Relaxed structures from a DFT study of atomic C adsorbed on Ru(10-15) precovered with 8.9 CO per nm²

They can include metastable forms and reference structures, such as a clean host or a free molecule. Learned potentials proposed many of the starting structures, and made any amorphous part.

A slab (C12O12Ru80), relaxed in rev-vdW-DF2 with the first 40 atoms held:
104
Lattice="12.5651 0 0 -1.1695 10.7792 0 0 0 25" pbc="T T F"
Ru 6.883 0.747 6
Ru 6.591 3.442 6
Ru 6.299 6.136 6
Ru 6.006 8.831 6
Ru 0.308 0.034 6.134
Ru 0.016 2.728 6.134
Ru -0.276 5.423 6.134
Ru -0.569 8.118 6.134
Ru 4.544 1.856 6.803
Ru 4.252 4.551 6.803
Ru 3.96 7.246 6.803
Ru 3.667 9.941 6.803
Ru 10.535 1.143 6.937
Ru 10.242 3.838 6.937
Ru 9.95 6.533 6.937
Ru 9.657 9.227 6.937
Ru 2.498 0.271 7.607
Ru 2.205 2.966 7.607
Ru 1.913 5.661 7.607
Ru 1.621 8.355 7.607
Ru 8.196 2.252 7.741
Ru 7.903 4.947 7.741
Ru 7.611 7.642 7.741
Ru 7.318 10.337 7.741
Ru 0.159 1.381 8.411
Ru -0.134 4.075 8.411
Ru -0.426 6.77 8.411
Ru -0.718 9.465 8.411
Ru 6.149 0.667 8.544
Ru 5.857 3.362 8.544
Ru 5.564 6.057 8.544
Ru 5.272 8.752 8.544
Ru 10.385 2.49 9.214
Ru 10.092 5.185 9.214
Ru 9.8 7.88 9.214
Ru 9.508 10.574 9.214
Ru 3.81 1.777 9.348
Ru 3.518 4.471 9.348
Ru 3.225 7.166 9.348
Ru 2.933 9.861 9.348
Ru 8.338 0.905 10.009
Ru 8.053 3.602 9.993
Ru 7.75 6.293 10.002
Ru 7.468 8.99 9.993
Ru 1.763 0.193 10.142
Ru 1.462 2.877 10.115
Ru 1.179 5.582 10.116
Ru 0.876 8.279 10.114
Ru 6.005 2.007 10.768
Ru 5.704 4.715 10.771
Ru 5.413 7.396 10.769
Ru 5.12 10.106 10.77
Ru 11.962 1.304 10.922
Ru 11.676 4.003 10.921
Ru 11.375 6.679 10.889
Ru 11.097 9.376 10.934
Ru 3.913 0.423 11.629
Ru 3.628 3.124 11.572
Ru 3.35 5.815 11.638
Ru 3.038 8.509 11.574
Ru 9.635 2.405 11.703
Ru 9.346 5.105 11.691
Ru 9.05 7.8 11.689
Ru 8.751 10.489 11.699
Ru 1.563 1.512 12.343
Ru 0.741 9.646 12.331
Ru 1.349 4.213 12.427
Ru 0.99 6.938 12.425
Ru 7.593 0.823 12.466
Ru 7.333 3.52 12.539
Ru 7.008 6.215 12.466
Ru 6.746 8.915 12.54
Ru 11.86 2.606 13.179
Ru 11.494 5.32 13.214
Ru 11.236 8.064 13.195
Ru 11.024 10.755 13.169
Ru 5.274 1.906 13.308
Ru 5.003 4.658 13.327
Ru 4.704 7.295 13.32
Ru 4.382 10.046 13.309
C 7.964 3.571 14.34
C 1.793 4.122 14.28
C 1.194 7.162 14.312
C 7.393 9.001 14.334
C 10.305 6.575 14.353
C 11.079 1.22 14.464
C 6.088 0.655 14.744
C 4.961 3.248 14.834
C 11.372 4.097 14.77
C 5.466 6.055 14.784
C 4.278 8.653 14.814
C 11.036 9.253 14.776
O 9.53 6.528 15.231
O 10.352 1.084 15.37
O 8.289 3.592 15.444
O 2.001 4.091 15.415
O 7.742 9.055 15.429
O 1.343 7.27 15.453
O 6.57 0.7 15.814
O 11.265 3.943 15.921
O 5.913 6.106 15.868
O 11.005 9.383 15.935
O 4.759 3.213 15.986
O 4.001 8.627 15.952

A slab (C12O12Ru80), relaxed in rev-vdW-DF2 with the first 40 atoms held:
104
Lattice="12.5651 0 0 -1.1695 10.7792 0 0 0 25" pbc="T T F"
Ru 6.883 0.747 6
Ru 6.591 3.442 6
Ru 6.299 6.136 6
Ru 6.006 8.831 6
Ru 0.308 0.034 6.134
Ru 0.016 2.728 6.134
Ru -0.276 5.423 6.134
Ru -0.569 8.118 6.134
Ru 4.544 1.856 6.803
Ru 4.252 4.551 6.803
Ru 3.96 7.246 6.803
Ru 3.667 9.941 6.803
Ru 10.535 1.143 6.937
Ru 10.242 3.838 6.937
Ru 9.95 6.533 6.937
Ru 9.657 9.227 6.937
Ru 2.498 0.271 7.607
Ru 2.205 2.966 7.607
Ru 1.913 5.661 7.607
Ru 1.621 8.355 7.607
Ru 8.196 2.252 7.741
Ru 7.903 4.947 7.741
Ru 7.611 7.642 7.741
Ru 7.318 10.337 7.741
Ru 0.159 1.381 8.411
Ru -0.134 4.075 8.411
Ru -0.426 6.77 8.411
Ru -0.718 9.465 8.411
Ru 6.149 0.667 8.544
Ru 5.857 3.362 8.544
Ru 5.564 6.057 8.544
Ru 5.272 8.752 8.544
Ru 10.385 2.49 9.214
Ru 10.092 5.185 9.214
Ru 9.8 7.88 9.214
Ru 9.508 10.574 9.214
Ru 3.81 1.777 9.348
Ru 3.518 4.471 9.348
Ru 3.225 7.166 9.348
Ru 2.933 9.861 9.348
Ru 8.344 0.901 10.013
Ru 8.053 3.599 10.022
Ru 7.764 6.303 10.022
Ru 7.46 8.991 9.994
Ru 1.456 2.883 10.117
Ru 1.175 5.588 10.11
Ru 0.871 8.275 10.132
Ru 1.76 0.194 10.152
Ru 5.392 7.403 10.743
Ru 5.993 2.01 10.77
Ru 5.714 4.713 10.768
Ru 5.119 10.11 10.76
Ru 11.984 1.303 10.924
Ru 11.661 3.997 10.925
Ru 11.379 6.671 10.931
Ru 11.09 9.4 10.929
Ru 3.915 0.423 11.626
Ru 3.624 3.123 11.577
Ru 3.342 5.821 11.614
Ru 3.032 8.508 11.565
Ru 9.619 2.386 11.711
Ru 9.048 7.822 11.699
Ru 8.728 10.489 11.709
Ru 9.321 5.101 11.802
Ru 0.995 6.937 12.314
Ru 1.658 1.573 12.366
Ru 1.316 4.272 12.431
Ru 0.77 9.6 12.358
Ru 7.577 0.837 12.473
Ru 7.259 3.483 12.504
Ru 6.991 6.198 12.512
Ru 6.711 8.882 12.534
Ru 11.854 2.696 13.194
Ru 11.598 5.402 13.17
Ru 11.331 7.997 13.175
Ru 5.276 1.913 13.323
Ru 4.967 4.638 13.336
Ru 4.641 7.276 13.306
Ru 4.37 10.042 13.309
Ru 10.998 10.747 13.281
C 8.395 5.073 13.648
C 0.612 1.527 14.31
C 1.742 4.582 14.268
C 7.306 8.605 14.324
C -0.436 9.449 14.441
C 10.743 0.165 14.533
C 11.036 6.814 14.747
C 4.008 8.631 14.746
C 6.035 0.617 14.775
C 11.209 3.454 14.831
O 8.505 4.989 14.824
C 5.234 6.037 14.843
C 4.919 3.249 14.852
O 1.246 1.643 15.307
O 9.98 0.318 15.385
O 1.952 4.772 15.386
O 7.65 8.416 15.409
O 0.225 9.446 15.418
O 3.545 8.571 15.819
O 6.475 0.652 15.862
O 10.857 3.628 15.919
O 10.802 6.665 15.879
O 4.676 3.188 15.994
O 5.549 6.094 15.969

A slab (C12O12Ru80), relaxed in rev-vdW-DF2 with the first 40 atoms held:
104
Lattice="12.5651 0 0 -1.1695 10.7792 0 0 0 25" pbc="T T F"
Ru 6.883 0.747 6
Ru 6.591 3.442 6
Ru 6.299 6.136 6
Ru 6.006 8.831 6
Ru 0.308 0.034 6.134
Ru 0.016 2.728 6.134
Ru -0.276 5.423 6.134
Ru -0.569 8.118 6.134
Ru 4.544 1.856 6.803
Ru 4.252 4.551 6.803
Ru 3.96 7.246 6.803
Ru 3.667 9.941 6.803
Ru 10.535 1.143 6.937
Ru 10.242 3.838 6.937
Ru 9.95 6.533 6.937
Ru 9.657 9.227 6.937
Ru 2.498 0.271 7.607
Ru 2.205 2.966 7.607
Ru 1.913 5.661 7.607
Ru 1.621 8.355 7.607
Ru 8.196 2.252 7.741
Ru 7.903 4.947 7.741
Ru 7.611 7.642 7.741
Ru 7.318 10.337 7.741
Ru 0.159 1.381 8.411
Ru -0.134 4.075 8.411
Ru -0.426 6.77 8.411
Ru -0.718 9.465 8.411
Ru 6.149 0.667 8.544
Ru 5.857 3.362 8.544
Ru 5.564 6.057 8.544
Ru 5.272 8.752 8.544
Ru 10.385 2.49 9.214
Ru 10.092 5.185 9.214
Ru 9.8 7.88 9.214
Ru 9.508 10.574 9.214
Ru 3.81 1.777 9.348
Ru 3.518 4.471 9.348
Ru 3.225 7.166 9.348
Ru 2.933 9.861 9.348
Ru 8.335 0.904 10.004
Ru 8.05 3.601 9.996
Ru 7.75 6.294 10.004
Ru 7.466 8.99 9.996
Ru 1.762 0.184 10.123
Ru 1.46 2.889 10.118
Ru 1.177 5.574 10.123
Ru 0.875 8.278 10.118
Ru 6.001 2.005 10.767
Ru 5.703 4.717 10.766
Ru 5.416 7.395 10.767
Ru 5.119 10.107 10.766
Ru 11.95 1.296 10.899
Ru 11.687 3.994 10.929
Ru 11.366 6.685 10.9
Ru 11.103 9.384 10.928
Ru 3.921 0.423 11.637
Ru 3.619 3.126 11.573
Ru 3.337 5.812 11.637
Ru 3.035 8.515 11.573
Ru 9.632 2.405 11.699
Ru 9.34 5.104 11.7
Ru 9.047 7.795 11.7
Ru 8.755 10.494 11.699
Ru 1.33 4.224 12.327
Ru 0.747 9.614 12.327
Ru 1.572 1.527 12.443
Ru 0.988 6.917 12.443
Ru 7.597 0.831 12.462
Ru 7.317 3.521 12.546
Ru 7.012 6.22 12.462
Ru 6.732 8.91 12.546
Ru 11.828 2.661 13.195
Ru 11.541 5.324 13.192
Ru 11.243 8.048 13.195
Ru 10.954 10.714 13.195
Ru 5.281 1.908 13.314
Ru 4.962 4.661 13.322
Ru 4.696 7.298 13.315
Ru 4.377 10.05 13.322
C 1.867 1.426 14.328
C 1.286 6.812 14.328
C 10.948 1.179 14.386
C 7.923 3.588 14.354
C 10.358 6.58 14.382
C 7.337 8.982 14.354
C 5.981 0.645 14.799
C 4.755 3.266 14.797
C 11.504 3.966 14.764
C 5.396 6.033 14.799
C 4.174 8.656 14.798
C 10.924 9.362 14.765
O 10.181 1.103 15.267
O 9.589 6.492 15.261
O 2.047 1.354 15.466
O 8.25 3.623 15.457
O 1.468 6.738 15.465
O 7.664 9.02 15.457
O 6.392 0.696 15.896
O 4.409 3.2 15.914
O 11.425 3.968 15.931
O 5.806 6.085 15.897
O 3.832 8.591 15.917
O 10.849 9.356 15.932

A slab (C13O12Ru80), relaxed in rev-vdW-DF2 with the first 40 atoms held:
105
Lattice="12.5651 0 0 -1.1695 10.7792 0 0 0 22.5" pbc="T T F"
Ru 6.883 0.747 6
Ru 6.591 3.442 6
Ru 6.299 6.136 6
Ru 6.006 8.831 6
Ru 0.308 0.034 6.134
Ru 0.016 2.728 6.134
Ru -0.276 5.423 6.134
Ru -0.569 8.118 6.134
Ru 4.544 1.856 6.804
Ru 4.252 4.551 6.804
Ru 3.96 7.246 6.804
Ru 3.667 9.941 6.804
Ru 10.535 1.143 6.937
Ru 10.242 3.838 6.937
Ru 9.95 6.533 6.937
Ru 9.657 9.227 6.937
Ru 2.498 0.271 7.607
Ru 2.205 2.966 7.607
Ru 1.913 5.661 7.607
Ru 1.621 8.355 7.607
Ru 8.196 2.252 7.741
Ru 7.903 4.947 7.741
Ru 7.611 7.642 7.741
Ru 7.318 10.337 7.741
Ru 0.159 1.381 8.411
Ru -0.134 4.075 8.411
Ru -0.426 6.77 8.411
Ru -0.718 9.465 8.411
Ru 6.149 0.667 8.544
Ru 5.857 3.362 8.544
Ru 5.564 6.057 8.544
Ru 5.272 8.752 8.544
Ru 10.385 2.49 9.214
Ru 10.092 5.185 9.214
Ru 9.8 7.88 9.214
Ru 9.508 10.574 9.214
Ru 3.81 1.777 9.348
Ru 3.518 4.471 9.348
Ru 3.225 7.166 9.348
Ru 2.933 9.861 9.348
Ru 8.33 0.904 9.993
Ru 8.024 3.606 9.988
Ru 7.769 6.296 9.998
Ru 7.443 8.979 9.986
Ru 1.75 0.201 10.147
Ru 1.171 5.588 10.111
Ru 0.889 8.265 10.116
Ru 1.467 2.872 10.151
Ru 5.991 2.026 10.764
Ru 5.705 4.705 10.767
Ru 5.414 7.41 10.765
Ru 5.123 10.085 10.763
Ru 12.03 1.303 10.94
Ru 11.682 3.987 10.917
Ru 11.094 9.384 10.918
Ru 11.388 6.688 10.952
Ru 3.923 0.427 11.567
Ru 3.638 3.13 11.628
Ru 3.342 5.824 11.568
Ru 3.059 8.501 11.632
Ru 9.601 2.457 11.722
Ru 9.345 5.083 11.698
Ru 9.052 7.818 11.696
Ru 8.735 10.442 11.719
Ru 0.984 6.915 12.326
Ru 1.713 1.541 12.407
Ru 1.327 4.277 12.425
Ru 0.752 9.575 12.425
Ru 7.295 3.525 12.461
Ru 7.033 6.213 12.545
Ru 6.712 8.913 12.463
Ru 7.564 0.825 12.561
C 10.781 1.169 12.742
Ru 11.578 5.393 13.163
Ru 11.296 7.99 13.167
Ru 5.241 1.964 13.326
Ru 11.887 2.689 13.338
Ru 4.992 4.611 13.328
Ru 4.689 7.354 13.321
Ru 4.403 9.992 13.315
Ru 11.013 10.685 13.334
C 1.652 4.439 14.302
C 7.679 6.263 14.338
C 1.161 9.345 14.279
C 8.159 0.911 14.368
C 0.67 1.404 14.398
C 11.156 6.644 14.733
C 5.048 0.57 14.808
C 5.686 3.342 14.802
C 4.596 5.979 14.834
C 5.176 8.739 14.771
C 11.134 3.434 14.924
C 10.421 9.769 14.901
O 1.301 1.468 15.399
O 1.823 4.534 15.439
O 8.019 6.283 15.439
O 1.385 9.19 15.401
O 8.531 0.963 15.458
O 5.636 8.807 15.849
O 4.72 0.495 15.929
O 6.112 3.376 15.895
O 10.621 3.638 15.941
O 11.037 6.645 15.897
O 9.94 9.461 15.908
O 4.358 5.949 15.98

A slab (C13O12Ru80), relaxed in rev-vdW-DF2 with the first 40 atoms held:
105
Lattice="12.5651 0 0 -1.1695 10.7792 0 0 0 22.5" pbc="T T F"
Ru 6.883 0.747 6
Ru 6.591 3.442 6
Ru 6.299 6.136 6
Ru 6.006 8.831 6
Ru 0.308 0.034 6.134
Ru 0.016 2.728 6.134
Ru -0.276 5.423 6.134
Ru -0.569 8.118 6.134
Ru 4.544 1.856 6.804
Ru 4.252 4.551 6.804
Ru 3.96 7.246 6.804
Ru 3.667 9.941 6.804
Ru 10.535 1.143 6.937
Ru 10.242 3.838 6.937
Ru 9.95 6.533 6.937
Ru 9.657 9.227 6.937
Ru 2.498 0.271 7.607
Ru 2.205 2.966 7.607
Ru 1.913 5.661 7.607
Ru 1.621 8.355 7.607
Ru 8.196 2.252 7.741
Ru 7.903 4.947 7.741
Ru 7.611 7.642 7.741
Ru 7.318 10.337 7.741
Ru 0.159 1.381 8.411
Ru -0.134 4.075 8.411
Ru -0.426 6.77 8.411
Ru -0.718 9.465 8.411
Ru 6.149 0.667 8.544
Ru 5.857 3.362 8.544
Ru 5.564 6.057 8.544
Ru 5.272 8.752 8.544
Ru 10.385 2.49 9.214
Ru 10.092 5.185 9.214
Ru 9.8 7.88 9.214
Ru 9.508 10.574 9.214
Ru 3.81 1.777 9.348
Ru 3.518 4.471 9.348
Ru 3.225 7.166 9.348
Ru 2.933 9.861 9.348
Ru 8.32 0.903 10.001
Ru 8.034 3.609 9.979
Ru 7.76 6.295 10.008
Ru 7.458 8.979 9.98
Ru 1.755 0.199 10.142
Ru 1.179 5.578 10.122
Ru 0.884 8.269 10.107
Ru 1.456 2.878 10.151
Ru 6 2.003 10.762
Ru 5.703 4.72 10.764
Ru 5.417 7.39 10.768
Ru 5.121 10.106 10.767
Ru 12.004 1.296 10.929
Ru 11.691 4.005 10.924
Ru 11.372 6.699 10.94
Ru 11.105 9.379 10.931
Ru 3.928 0.412 11.623
Ru 3.614 3.126 11.567
Ru 3.345 5.815 11.628
Ru 3.06 8.504 11.568
Ru 9.609 2.426 11.719
Ru 9.341 5.086 11.691
Ru 9.052 7.805 11.699
Ru 8.745 10.47 11.715
Ru 1.344 4.234 12.316
Ru 1.693 1.558 12.394
Ru 0.996 6.892 12.443
Ru 0.777 9.599 12.41
Ru 7.55 0.821 12.488
Ru 7.301 3.52 12.536
Ru 7.005 6.209 12.468
Ru 6.736 8.907 12.536
C 10.731 1.173 12.844
Ru 11.533 5.348 13.17
Ru 11.243 7.995 13.172
Ru 5.234 1.893 13.308
Ru 11.91 2.722 13.319
Ru 4.954 4.658 13.312
Ru 4.709 7.294 13.325
Ru 4.404 10.036 13.331
Ru 11.022 10.71 13.334
C 7.91 3.552 14.342
C 1.444 6.591 14.273
C 7.364 9.013 14.332
C 1.246 9.684 14.259
C 0.685 1.547 14.386
C 10.33 6.599 14.355
C 5.969 0.68 14.797
C 4.615 3.227 14.756
C 5.418 6.005 14.794
C 4.372 8.637 14.846
C 11.574 3.814 14.9
C 10.794 9.727 14.964
O 9.546 6.491 15.222
O 1.305 1.597 15.393
O 8.258 3.557 15.44
O 1.702 6.413 15.386
O 7.696 9.086 15.432
O 1.477 9.723 15.388
O 4.177 3.185 15.841
O 6.383 0.737 15.894
O 5.841 6.035 15.888
O 11.456 4.064 16.03
O 4.162 8.606 15.997
O 10.659 9.393 16.065

A slab (C13O12Ru80), relaxed in rev-vdW-DF2 with the first 40 atoms held:
105
Lattice="12.5651 0 0 -1.1695 10.7792 0 0 0 22.5" pbc="T T F"
Ru 6.883 0.747 6
Ru 6.591 3.442 6
Ru 6.299 6.136 6
Ru 6.006 8.831 6
Ru 0.308 0.034 6.134
Ru 0.016 2.728 6.134
Ru -0.276 5.423 6.134
Ru -0.569 8.118 6.134
Ru 4.544 1.856 6.804
Ru 4.252 4.551 6.804
Ru 3.96 7.246 6.804
Ru 3.667 9.941 6.804
Ru 10.535 1.143 6.937
Ru 10.242 3.838 6.937
Ru 9.95 6.533 6.937
Ru 9.657 9.227 6.937
Ru 2.498 0.271 7.607
Ru 2.205 2.966 7.607
Ru 1.913 5.661 7.607
Ru 1.621 8.355 7.607
Ru 8.196 2.252 7.741
Ru 7.903 4.947 7.741
Ru 7.611 7.642 7.741
Ru 7.318 10.337 7.741
Ru 0.159 1.381 8.411
Ru -0.134 4.075 8.411
Ru -0.426 6.77 8.411
Ru -0.718 9.465 8.411
Ru 6.149 0.667 8.544
Ru 5.857 3.362 8.544
Ru 5.564 6.057 8.544
Ru 5.272 8.752 8.544
Ru 10.385 2.49 9.214
Ru 10.092 5.185 9.214
Ru 9.8 7.88 9.214
Ru 9.508 10.574 9.214
Ru 3.81 1.777 9.348
Ru 3.518 4.471 9.348
Ru 3.225 7.166 9.348
Ru 2.933 9.861 9.348
Ru 8.329 0.904 9.994
Ru 8.024 3.606 9.989
Ru 7.769 6.296 9.998
Ru 7.443 8.979 9.986
Ru 1.75 0.201 10.147
Ru 1.171 5.588 10.111
Ru 0.889 8.265 10.116
Ru 1.467 2.872 10.15
Ru 5.991 2.027 10.764
Ru 5.705 4.705 10.767
Ru 5.413 7.411 10.764
Ru 5.123 10.085 10.762
Ru 12.03 1.303 10.94
Ru 11.682 3.987 10.917
Ru 11.094 9.384 10.918
Ru 11.388 6.688 10.952
Ru 3.923 0.426 11.567
Ru 3.638 3.131 11.629
Ru 3.342 5.824 11.568
Ru 3.06 8.502 11.631
Ru 9.601 2.457 11.723
Ru 9.344 5.083 11.698
Ru 9.051 7.819 11.697
Ru 8.734 10.442 11.72
Ru 0.984 6.915 12.326
Ru 1.713 1.542 12.406
Ru 1.327 4.277 12.425
Ru 0.753 9.575 12.425
Ru 7.295 3.526 12.462
Ru 7.031 6.215 12.546
Ru 6.712 8.914 12.462
Ru 7.562 0.824 12.562
C 10.78 1.168 12.744
Ru 11.576 5.393 13.162
Ru 11.296 7.99 13.166
Ru 5.239 1.966 13.326
Ru 11.887 2.689 13.338
Ru 4.992 4.612 13.327
Ru 4.686 7.354 13.324
Ru 4.4 9.993 13.316
Ru 11.014 10.686 13.335
C 1.641 4.441 14.303
C 7.668 6.293 14.341
C 1.16 9.333 14.278
C 8.152 0.898 14.371
C 0.674 1.403 14.396
C 11.151 6.641 14.732
C 5.025 0.573 14.804
C 5.683 3.341 14.803
C 4.579 5.976 14.832
C 5.128 8.734 14.791
C 11.138 3.43 14.928
C 10.446 9.778 14.915
O 1.307 1.469 15.396
O 1.805 4.538 15.441
O 8.004 6.334 15.443
O 1.381 9.17 15.399
O 8.522 0.943 15.462
O 4.68 0.499 15.92
O 6.106 3.376 15.897
O 10.631 3.632 15.948
O 11.027 6.642 15.895
O 5.557 8.803 15.881
O 9.989 9.475 15.934
O 4.33 5.938 15.976

A slab (C13O12Ru80), relaxed in rev-vdW-DF2 with the first 40 atoms held:
105
Lattice="12.5651 0 0 -1.1695 10.7792 0 0 0 22.5" pbc="T T F"
Ru 6.883 0.747 6
Ru 6.591 3.442 6
Ru 6.299 6.136 6
Ru 6.006 8.831 6
Ru 0.308 0.034 6.134
Ru 0.016 2.728 6.134
Ru -0.276 5.423 6.134
Ru -0.569 8.118 6.134
Ru 4.544 1.856 6.804
Ru 4.252 4.551 6.804
Ru 3.96 7.246 6.804
Ru 3.667 9.941 6.804
Ru 10.535 1.143 6.937
Ru 10.242 3.838 6.937
Ru 9.95 6.533 6.937
Ru 9.657 9.227 6.937
Ru 2.498 0.271 7.607
Ru 2.205 2.966 7.607
Ru 1.913 5.661 7.607
Ru 1.621 8.355 7.607
Ru 8.196 2.252 7.741
Ru 7.903 4.947 7.741
Ru 7.611 7.642 7.741
Ru 7.318 10.337 7.741
Ru 0.159 1.381 8.411
Ru -0.134 4.075 8.411
Ru -0.426 6.77 8.411
Ru -0.718 9.465 8.411
Ru 6.149 0.667 8.544
Ru 5.857 3.362 8.544
Ru 5.564 6.057 8.544
Ru 5.272 8.752 8.544
Ru 10.385 2.49 9.214
Ru 10.092 5.185 9.214
Ru 9.8 7.88 9.214
Ru 9.508 10.574 9.214
Ru 3.81 1.777 9.348
Ru 3.518 4.471 9.348
Ru 3.225 7.166 9.348
Ru 2.933 9.861 9.348
Ru 8.334 0.904 10.003
Ru 8.055 3.604 9.993
Ru 7.756 6.291 10.004
Ru 7.468 8.989 9.996
Ru 1.75 0.189 10.121
Ru 1.466 2.892 10.121
Ru 1.185 5.577 10.125
Ru 0.872 8.275 10.122
Ru 5.994 1.999 10.777
Ru 5.708 4.718 10.766
Ru 5.41 7.4 10.784
Ru 5.129 10.109 10.786
Ru 11.951 1.294 10.897
Ru 11.689 3.997 10.921
Ru 11.366 6.689 10.898
Ru 11.078 9.382 10.906
Ru 3.944 0.475 11.625
Ru 3.631 3.108 11.584
Ru 3.068 8.492 11.596
Ru 9.636 2.409 11.696
Ru 9.351 5.102 11.697
Ru 3.345 5.835 11.65
Ru 9.055 7.792 11.699
Ru 8.756 10.498 11.703
Ru 1.34 4.234 12.329
Ru 1.549 1.569 12.443
Ru 0.981 6.89 12.446
Ru 0.753 9.626 12.378
Ru 7.617 0.841 12.464
Ru 7.332 3.513 12.542
Ru 7.017 6.223 12.467
Ru 6.77 8.907 12.542
C 2.518 9.849 13.137
Ru 11.819 2.658 13.194
Ru 11.54 5.336 13.195
Ru 11.259 8.056 13.19
Ru 10.967 10.719 13.189
Ru 4.979 4.649 13.316
Ru 4.755 7.274 13.344
Ru 5.337 1.941 13.361
Ru 4.407 10.021 13.454
C 1.841 1.584 14.331
C 8.004 3.581 14.328
C 1.339 6.87 14.321
C 7.436 9.023 14.326
C 10.98 1.217 14.418
C 10.409 6.556 14.422
C 5.602 6.01 14.741
C 4.856 3.284 14.84
C 11.604 3.978 14.769
C 10.969 9.366 14.765
C 6.079 0.688 14.854
C 4.467 8.644 14.946
O 10.248 1.111 15.324
O 9.667 6.506 15.325
O 8.366 3.618 15.42
O 7.791 9.078 15.42
O 2.03 1.58 15.47
O 1.563 6.866 15.453
O 6.124 6.044 15.793
O 6.518 0.788 15.937
O 11.608 3.99 15.939
O 10.928 9.369 15.933
O 4.546 3.262 15.969
O 4.298 8.496 16.092

A slab (C12O12Ru80), relaxed in rev-vdW-DF2 with the first 40 atoms held:
104
Lattice="12.5651 0 0 -1.1695 10.7792 0 0 0 22.5" pbc="T T F"
Ru 6.883 0.747 6
Ru 6.591 3.442 6
Ru 6.299 6.136 6
Ru 6.006 8.831 6
Ru 0.308 0.034 6.134
Ru 0.016 2.728 6.134
Ru -0.276 5.423 6.134
Ru -0.569 8.118 6.134
Ru 4.544 1.856 6.804
Ru 4.252 4.551 6.804
Ru 3.96 7.246 6.804
Ru 3.667 9.941 6.804
Ru 10.535 1.143 6.937
Ru 10.242 3.838 6.937
Ru 9.95 6.533 6.937
Ru 9.657 9.227 6.937
Ru 2.498 0.271 7.607
Ru 2.205 2.966 7.607
Ru 1.913 5.661 7.607
Ru 1.621 8.355 7.607
Ru 8.196 2.252 7.741
Ru 7.903 4.947 7.741
Ru 7.611 7.642 7.741
Ru 7.318 10.337 7.741
Ru 0.159 1.381 8.411
Ru -0.134 4.075 8.411
Ru -0.426 6.77 8.411
Ru -0.718 9.465 8.411
Ru 6.149 0.667 8.544
Ru 5.857 3.362 8.544
Ru 5.564 6.057 8.544
Ru 5.272 8.752 8.544
Ru 10.385 2.49 9.214
Ru 10.092 5.185 9.214
Ru 9.8 7.88 9.214
Ru 9.508 10.574 9.214
Ru 3.81 1.777 9.348
Ru 3.518 4.471 9.348
Ru 3.225 7.166 9.348
Ru 2.933 9.861 9.348
Ru 8.341 0.904 10.009
Ru 8.049 3.599 9.994
Ru 7.751 6.293 10.002
Ru 7.469 8.988 9.994
Ru 1.76 0.198 10.123
Ru 1.462 2.885 10.136
Ru 1.177 5.577 10.124
Ru 0.88 8.273 10.11
Ru 6.003 2.006 10.763
Ru 5.705 4.716 10.765
Ru 5.414 7.394 10.77
Ru 5.12 10.108 10.768
Ru 11.964 1.295 10.917
Ru 11.677 4.003 10.912
Ru 11.368 6.694 10.906
Ru 11.093 9.37 10.909
Ru 3.928 0.421 11.635
Ru 3.612 3.119 11.573
Ru 3.341 5.819 11.639
Ru 3.054 8.507 11.573
Ru 9.63 2.397 11.705
Ru 9.343 5.097 11.693
Ru 9.05 7.792 11.699
Ru 8.755 10.506 11.707
Ru 1.599 1.555 12.341
Ru 1.3 4.198 12.325
Ru 0.992 6.905 12.436
Ru 0.736 9.64 12.412
Ru 7.602 0.826 12.467
Ru 7.31 3.517 12.545
Ru 7.014 6.212 12.462
Ru 6.74 8.912 12.545
Ru 11.898 2.683 13.203
Ru 11.529 5.321 13.178
Ru 11.205 8.025 13.196
Ru 10.98 10.718 13.199
Ru 5.252 1.895 13.307
Ru 4.955 4.662 13.31
Ru 4.706 7.295 13.325
Ru 4.409 10.046 13.329
C 10.286 6.596 14.34
C 1.372 6.688 14.294
C 1.178 9.902 14.254
C 7.853 3.55 14.374
C 7.283 8.996 14.371
C -0.09 1.355 14.687
C 4.546 3.219 14.721
C 11.379 3.923 14.75
C 10.655 9.418 14.73
C 5.937 0.675 14.813
C 5.377 6.003 14.811
C 4.273 8.64 14.825
O 9.487 6.459 15.186
O 1.599 6.566 15.42
O 1.399 10.056 15.375
O 8.145 3.558 15.488
O 7.549 9.045 15.49
O 0.296 1.386 15.793
O 4.043 3.163 15.778
O 6.318 0.728 15.921
O 11.166 3.967 15.897
O 5.771 6.035 15.915
O 10.428 9.32 15.871
O 3.986 8.596 15.96
